Relaxed surfaces of Y4GaS3 (I4/mmm)

Miller indices refer to the conventional cell with roughly a = 5.6 Å, c = 11.2 Å. A slab's termination, or an adsorbate's site, needn't be the most stable one. Unless it was free, the lattice is the bulk crystal's, which may come from another functional.

A (001) slab (3 Ga, 9 S and 12 Y atoms), relaxed in r2SCAN with the first 8 atoms held:
24
Lattice="5.6285 0 0 0 5.6285 0 0 0 29.4185" pbc="T T F"
Ga 0 0 13.294
Y 2.814 0 13.294
Y 0 2.814 13.294
S 2.814 2.814 13.294
Y 0 0 16.125
S 2.814 0 16.116
S 0 2.814 16.116
Y 2.814 2.814 16.107
Ga 2.814 2.814 7.554
S 0 0 7.662
Y 2.814 0 7.769
Y 0 2.814 7.769
Y 0 0 10.47
S 2.814 0 10.492
S 0 2.814 10.492
Y 2.814 2.814 10.46
S 0 0 18.885
Y 2.814 0 18.937
Y 0 2.814 18.937
Ga 2.814 2.814 18.941
Y 0 0 21.539
Y 2.814 2.814 21.66
S 2.814 0 21.895
S 0 2.814 21.895
